Relaxed structures: In0.125Ga0.875Sb/AlAs0.3125Sb0.6875 on In0.75Ga0.25As(001)

Each layer is strained to the substrate's lattice, and an alloy is one quasirandom cell.

A superlattice of the two layers (Al24As9Ga20In4Sb39), relaxed in r2SCAN:
96
Lattice="8.4527 0 0 0 8.4527 0 0 0 37.1023" pbc="T T T"
Ga 0.054 4.262 0.663
In 0.024 8.435 0.718
Ga 4.178 4.351 0.758
Ga 4.192 8.336 0.818
Sb 6.365 4.337 2.214
Sb 2.092 4.254 2.363
Sb 6.274 8.338 2.366
Sb 2.168 8.435 2.469
In 6.328 2.154 3.915
Ga 2.127 2.141 3.959
Ga 2.098 6.317 3.999
Ga 6.357 6.295 3.968
Sb 4.234 6.317 5.534
Sb 0.074 2.119 5.595
Sb 4.154 2.127 5.611
Sb 8.446 6.329 5.566
Ga 0.011 4.231 7.15
Ga 4.215 4.242 7.129
Ga 0.01 8.443 7.139
Ga 4.216 8.43 7.123
Sb 6.335 0.001 8.698
Sb 2.131 4.235 8.697
Sb 6.321 4.223 8.681
Sb 2.118 8.441 8.715
Ga 2.134 2.128 10.263
Ga 6.317 2.125 10.261
Ga 2.131 6.322 10.261
Ga 6.317 6.326 10.258
Sb 8.451 2.202 11.787
Sb 0.007 6.257 11.77
Sb 4.226 2.117 11.868
Sb 4.213 6.334 11.852
Ga 0.011 4.242 13.441
Ga 4.221 4.234 13.441
In 0.024 8.446 13.436
Ga 4.198 8.443 13.42
Sb 2.121 4.218 15.035
Sb 6.339 4.296 14.998
Sb 6.241 8.373 15.028
Sb 2.207 0.008 15.118
Ga 2.151 6.32 16.622
Ga 2.138 2.132 16.654
In 6.324 2.101 16.696
Ga 6.304 6.344 16.651
Sb 0.018 6.372 18.153
Sb 0.112 2.076 18.314
Sb 4.21 6.342 18.258
Sb 4.121 2.095 18.362
Al 0.023 4.278 19.746
Al 4.208 4.244 19.85
Al 0.117 8.391 19.879
Al 4.102 8.419 19.932
Sb 6.379 4.253 21.347
Sb 2.077 4.266 21.383
As 2.084 8.397 21.399
Sb 6.36 8.422 21.379
Al 2.009 2.012 22.786
Al 6.466 2.129 22.9
Al 2.099 6.423 22.918
Al 6.35 6.32 22.997
As 0.049 2.118 24.31
Sb 4.2 2.12 24.285
As 0.029 6.335 24.324
As 4.195 6.326 24.307
Al 0.012 8.452 25.643
Al 0.103 4.232 25.715
Al 4.223 8.349 25.715
Al 4.116 4.322 25.787
As 2.092 4.247 27.225
Sb 6.353 4.241 27.249
Sb 2.096 8.445 27.248
Sb 6.364 8.44 27.236
Al 2.108 2.229 28.691
Al 2.094 6.235 28.712
Al 6.341 2.097 28.814
Al 6.358 6.359 28.839
Sb 4.183 2.099 30.336
Sb 4.183 6.357 30.343
Sb 0.04 2.11 30.354
Sb 0.045 6.346 30.362
Al 4.228 4.224 31.881
Al 8.451 4.238 31.912
Al 4.092 0.006 31.983
Al 0.129 8.443 31.969
Sb 6.349 8.442 33.44
Sb 2.126 4.233 33.452
Sb 6.326 4.248 33.467
As 2.097 8.443 33.484
Al 2.039 2.029 34.914
Al 6.433 2.117 35.003
Al 2.125 6.419 34.954
Al 6.318 6.348 35.068
As 0.037 6.274 36.302
As 0.035 2.191 36.355
As 4.179 6.374 36.403
Sb 4.209 2.09 36.459
